Relaxed structures from a DFT study of CH3NHCHCH2 adsorbed on Ni(111)

They can include metastable forms and reference structures, such as a clean host or a free molecule. Learned potentials proposed many of the starting structures, and made any amorphous part.

A slab (C3H7NNi64, net moment 38.8 μB), relaxed in rev-vdW-DF2 with the first 32 atoms held:
75
Lattice="9.8909 0 0 -4.9455 8.5658 0 0 0 22.5" pbc="T T F"
Ni 0 0 6
Ni 2.473 0 6
Ni 4.946 0 6
Ni 7.418 0 6
Ni -1.236 2.141 6
Ni 1.236 2.141 6
Ni 3.709 2.141 6
Ni 6.182 2.141 6
Ni -2.473 4.283 6
Ni 0 4.283 6
Ni 2.473 4.283 6
Ni 4.946 4.283 6
Ni -3.709 6.424 6
Ni -1.236 6.424 6
Ni 1.236 6.424 6
Ni 3.709 6.424 6
Ni 0 1.428 8.019
Ni 2.473 1.428 8.019
Ni 4.946 1.428 8.019
Ni 7.418 1.428 8.019
Ni -1.236 3.569 8.019
Ni 1.236 3.569 8.019
Ni 3.709 3.569 8.019
Ni 6.182 3.569 8.019
Ni -2.473 5.71 8.019
Ni 0 5.71 8.019
Ni 2.473 5.71 8.019
Ni 4.946 5.71 8.019
Ni -3.709 7.852 8.019
Ni -1.236 7.852 8.019
Ni 1.236 7.852 8.019
Ni 3.709 7.852 8.019
Ni 1.248 0.712 10.026
Ni 3.714 0.709 10.019
Ni 6.181 0.709 10.016
Ni 8.664 0.709 10.024
Ni 0.01 2.852 10.024
Ni 2.48 2.876 10.048
Ni 4.949 2.864 10.041
Ni 7.426 2.853 10.025
Ni -1.231 4.994 10.025
Ni 1.254 4.989 10.041
Ni -2.468 7.13 10.024
Ni 0.018 7.121 10.043
Ni 2.475 7.129 10.027
Ni 4.941 7.128 10.041
Ni 3.72 4.994 10.053
Ni 6.171 4.983 10.059
Ni 0.021 0.019 12.024
Ni 7.419 0.037 12.002
Ni -1.222 2.139 12.03
Ni 1.24 2.129 12.023
Ni 3.71 2.091 11.994
Ni 6.206 2.12 12.004
Ni -2.451 4.275 12.026
Ni -0.013 4.265 12.01
Ni -3.688 6.43 12.017
Ni -1.233 6.417 12.028
Ni 3.718 6.493 12.049
Ni -2.465 8.552 12.028
Ni 0.007 8.555 12.019
Ni 2.492 4.255 12.144
Ni 1.236 6.416 12.069
Ni 4.981 4.245 12.15
C 2.6 5.759 13.718
H 3.368 6.563 13.924
C 3.064 4.415 14.008
N 4.503 4.25 14.12
H 1.639 6.053 14.179
H 4.942 5.122 14.445
H 4.504 2.191 14.562
H 2.48 3.739 14.642
H 6.027 3.041 14.925
C 4.933 3.12 14.966
H 4.599 3.262 16.008

A slab (C3H7NNi64, net moment 39 μB), relaxed in rev-vdW-DF2 with the first 32 atoms held:
75
Lattice="9.8909 0 0 -4.9455 8.5658 0 0 0 22.5" pbc="T T F"
Ni 0 0 6
Ni 2.473 0 6
Ni 4.946 0 6
Ni 7.418 0 6
Ni -1.236 2.141 6
Ni 1.236 2.141 6
Ni 3.709 2.141 6
Ni 6.182 2.141 6
Ni -2.473 4.283 6
Ni 0 4.283 6
Ni 2.473 4.283 6
Ni 4.946 4.283 6
Ni -3.709 6.424 6
Ni -1.236 6.424 6
Ni 1.236 6.424 6
Ni 3.709 6.424 6
Ni 0 1.428 8.019
Ni 2.473 1.428 8.019
Ni 4.946 1.428 8.019
Ni 7.418 1.428 8.019
Ni -1.236 3.569 8.019
Ni 1.236 3.569 8.019
Ni 3.709 3.569 8.019
Ni 6.182 3.569 8.019
Ni -2.473 5.71 8.019
Ni 0 5.71 8.019
Ni 2.473 5.71 8.019
Ni 4.946 5.71 8.019
Ni -3.709 7.852 8.019
Ni -1.236 7.852 8.019
Ni 1.236 7.852 8.019
Ni 3.709 7.852 8.019
Ni 3.699 0.701 10.049
Ni 6.186 0.714 10.022
Ni 8.662 0.714 10.017
Ni 2.466 2.841 10.049
Ni 4.943 2.847 10.029
Ni 7.424 2.857 10.023
Ni -1.235 4.997 10.026
Ni 1.24 4.991 10.024
Ni 3.716 4.989 10.024
Ni 6.19 4.999 10.031
Ni 0.004 7.132 10.022
Ni 2.479 7.135 10.03
Ni 4.954 7.132 10.017
Ni 1.256 0.712 10.07
Ni 0.02 2.841 10.054
Ni -2.469 7.158 10.058
Ni 3.747 2.144 12.011
Ni 6.194 2.14 12.027
Ni 8.635 2.138 12.014
Ni -2.47 4.277 12.03
Ni -0.004 4.294 12.016
Ni 2.486 4.3 12.007
Ni 4.953 4.28 12.028
Ni -1.218 6.406 12.022
Ni 1.247 6.417 12.027
Ni 3.711 6.413 12.028
Ni 6.178 6.412 12.021
Ni 4.9 8.54 11.981
Ni 0.044 8.551 12.001
Ni 2.475 8.56 12.028
Ni 1.212 2.159 12.148
Ni -2.445 8.543 12.224
C 2.517 0.913 14.047
N 1.39 1.809 14.119
C -2.57 8.076 14.183
H 0.532 1.289 14.346
H 3.466 1.406 14.293
H -1.698 7.501 14.504
H -3.537 7.655 14.477
H 2.431 3.541 14.715
C 1.556 2.957 15.035
H 0.668 3.596 14.96
H 1.695 2.611 16.073

A slab (C3H7NNi64, net moment 38.7 μB), relaxed in rev-vdW-DF2 with the first 32 atoms held:
75
Lattice="9.8909 0 0 -4.9455 8.5658 0 0 0 22.5" pbc="T T F"
Ni 0 0 6
Ni 2.473 0 6
Ni 4.946 0 6
Ni 7.418 0 6
Ni -1.236 2.141 6
Ni 1.236 2.141 6
Ni 3.709 2.141 6
Ni 6.182 2.141 6
Ni -2.473 4.283 6
Ni 0 4.283 6
Ni 2.473 4.283 6
Ni 4.946 4.283 6
Ni -3.709 6.424 6
Ni -1.236 6.424 6
Ni 1.236 6.424 6
Ni 3.709 6.424 6
Ni 0 1.428 8.019
Ni 2.473 1.428 8.019
Ni 4.946 1.428 8.019
Ni 7.418 1.428 8.019
Ni -1.236 3.569 8.019
Ni 1.236 3.569 8.019
Ni 3.709 3.569 8.019
Ni 6.182 3.569 8.019
Ni -2.473 5.71 8.019
Ni 0 5.71 8.019
Ni 2.473 5.71 8.019
Ni 4.946 5.71 8.019
Ni -3.709 7.852 8.019
Ni -1.236 7.852 8.019
Ni 1.236 7.852 8.019
Ni 3.709 7.852 8.019
Ni 1.239 0.71 10.028
Ni 3.712 0.709 10.029
Ni 6.187 0.709 10.02
Ni 2.473 2.853 10.025
Ni 4.949 2.855 10.018
Ni -1.236 4.989 10.035
Ni 1.239 4.986 10.024
Ni 3.721 4.995 10.023
Ni 6.205 4.982 10.05
Ni -2.463 7.131 10.037
Ni -0.005 7.126 10.038
Ni 2.482 7.135 10.013
Ni 4.953 7.135 10.023
Ni 8.661 0.732 10.054
Ni -0.007 2.855 10.064
Ni 7.431 2.857 10.053
Ni 1.261 2.127 12.018
Ni 3.708 2.133 12.03
Ni 6.142 2.122 11.991
Ni 2.499 4.275 12.019
Ni 4.944 4.275 12.018
Ni 1.276 6.441 12.003
Ni 3.719 6.418 12.024
Ni 6.164 6.428 12.017
Ni -4.932 8.549 12.024
Ni 2.467 8.54 12.002
Ni -2.468 8.561 12.029
Ni -0.005 8.556 12.022
Ni 0.054 4.318 12.051
Ni -1.24 6.417 12.075
Ni 8.642 2.091 12.157
Ni 7.421 4.259 12.158
C -1.112 4.909 13.751
C -2.038 3.828 14.02
H -0.032 4.655 13.953
N 8.434 2.501 14.127
H -1.348 5.885 14.209
H -0.479 2.56 14.441
H 6.661 1.456 14.569
H 6.962 3.984 14.638
H 8.165 0.575 14.931
C 7.679 1.558 14.974
H 7.633 1.917 16.016

A slab (C3H7NNi64, net moment 39 μB), relaxed in rev-vdW-DF2 with the first 32 atoms held:
75
Lattice="9.8909 0 0 -4.9455 8.5658 0 0 0 22.5" pbc="T T F"
Ni 0 0 6
Ni 2.473 0 6
Ni 4.946 0 6
Ni 7.418 0 6
Ni -1.236 2.141 6
Ni 1.236 2.141 6
Ni 3.709 2.141 6
Ni 6.182 2.141 6
Ni -2.473 4.283 6
Ni 0 4.283 6
Ni 2.473 4.283 6
Ni 4.946 4.283 6
Ni -3.709 6.424 6
Ni -1.236 6.424 6
Ni 1.236 6.424 6
Ni 3.709 6.424 6
Ni 0 1.428 8.019
Ni 2.473 1.428 8.019
Ni 4.946 1.428 8.019
Ni 7.418 1.428 8.019
Ni -1.236 3.569 8.019
Ni 1.236 3.569 8.019
Ni 3.709 3.569 8.019
Ni 6.182 3.569 8.019
Ni -2.473 5.71 8.019
Ni 0 5.71 8.019
Ni 2.473 5.71 8.019
Ni 4.946 5.71 8.019
Ni -3.709 7.852 8.019
Ni -1.236 7.852 8.019
Ni 1.236 7.852 8.019
Ni 3.709 7.852 8.019
Ni 1.246 0.711 10.022
Ni 3.714 0.706 10.027
Ni 6.183 0.708 10.02
Ni 8.658 0.708 10.021
Ni 0.007 2.853 10.029
Ni 2.483 2.852 10.024
Ni 7.421 2.853 10.016
Ni -1.23 4.997 10.018
Ni 1.245 4.997 10.024
Ni 3.727 4.989 10.046
Ni 0.001 7.134 10.03
Ni 2.487 7.13 10.031
Ni 4.966 7.126 10.046
Ni 4.953 2.871 10.052
Ni 6.178 5.004 10.074
Ni -2.487 7.12 10.061
Ni -0.001 0.036 11.995
Ni 2.488 0.011 12.022
Ni 7.421 0.001 12.025
Ni -1.223 2.136 12.024
Ni 1.247 2.143 12.029
Ni 3.709 2.123 12.02
Ni 6.202 2.114 12.005
Ni -2.418 4.251 11.986
Ni 0.017 4.279 12.029
Ni 2.458 4.273 12.009
Ni -1.214 6.416 12.023
Ni 1.243 6.42 12.029
Ni 3.697 6.446 12.013
Ni 0.01 8.56 12.028
Ni 4.956 4.238 12.144
Ni -3.695 6.445 12.226
C 5.267 5.993 14.028
N 5.011 4.577 14.13
C -3.343 6.568 14.206
H 4.371 6.604 14.211
H 4.031 4.424 14.393
H -2.497 5.96 14.532
H -3.303 7.615 14.515
H 6.92 3.76 14.554
H 5.536 2.735 14.974
C 5.907 3.768 14.98
H 5.933 4.165 16.009

A slab (C3H7NNi64, net moment 38.9 μB), relaxed in rev-vdW-DF2 with the first 32 atoms held:
75
Lattice="9.8909 0 0 -4.9455 8.5658 0 0 0 22.5" pbc="T T F"
Ni 0 0 6
Ni 2.473 0 6
Ni 4.946 0 6
Ni 7.418 0 6
Ni -1.236 2.141 6
Ni 1.236 2.141 6
Ni 3.709 2.141 6
Ni 6.182 2.141 6
Ni -2.473 4.283 6
Ni 0 4.283 6
Ni 2.473 4.283 6
Ni 4.946 4.283 6
Ni -3.709 6.424 6
Ni -1.236 6.424 6
Ni 1.236 6.424 6
Ni 3.709 6.424 6
Ni 0 1.428 8.019
Ni 2.473 1.428 8.019
Ni 4.946 1.428 8.019
Ni 7.418 1.428 8.019
Ni -1.236 3.569 8.019
Ni 1.236 3.569 8.019
Ni 3.709 3.569 8.019
Ni 6.182 3.569 8.019
Ni -2.473 5.71 8.019
Ni 0 5.71 8.019
Ni 2.473 5.71 8.019
Ni 4.946 5.71 8.019
Ni -3.709 7.852 8.019
Ni -1.236 7.852 8.019
Ni 1.236 7.852 8.019
Ni 3.709 7.852 8.019
Ni 1.241 0.71 10.026
Ni 3.717 0.709 10.025
Ni 6.188 0.724 10.04
Ni -0.005 2.849 10.038
Ni 2.476 2.859 10.019
Ni 4.954 2.857 10.027
Ni -1.253 4.981 10.047
Ni 1.244 4.995 10.017
Ni 3.731 4.99 10.044
Ni 6.196 4.985 10.042
Ni -2.466 7.133 10.025
Ni 0.006 7.13 10.026
Ni 2.481 7.139 10.024
Ni 4.949 7.135 10.024
Ni 8.66 0.732 10.06
Ni 7.427 2.849 10.054
Ni 1.264 2.134 12.011
Ni 3.678 2.125 12.005
Ni 6.133 2.105 12.048
Ni 0.043 4.311 11.986
Ni 2.482 4.283 12.025
Ni -3.703 6.446 12.01
Ni -1.224 6.431 12.023
Ni 1.25 6.424 12.029
Ni 3.716 6.425 12.028
Ni -0.006 8.543 12.023
Ni 2.476 8.543 12.014
Ni -4.928 8.55 12.025
Ni -2.465 8.558 12.031
Ni -1.192 2.119 12.147
Ni -2.446 4.289 12.143
Ni 4.948 4.289 12.063
C 6.261 3.42 13.736
H 5.979 2.341 13.911
C 7.641 3.752 14.01
N -1.305 2.641 14.097
H 5.499 4.072 14.197
H -0.371 3.031 14.277
H -2.008 4.616 14.641
H 7.407 1.031 14.829
H 9.152 0.899 15.123
C 8.304 1.595 15.112
H 8.166 2.046 16.109
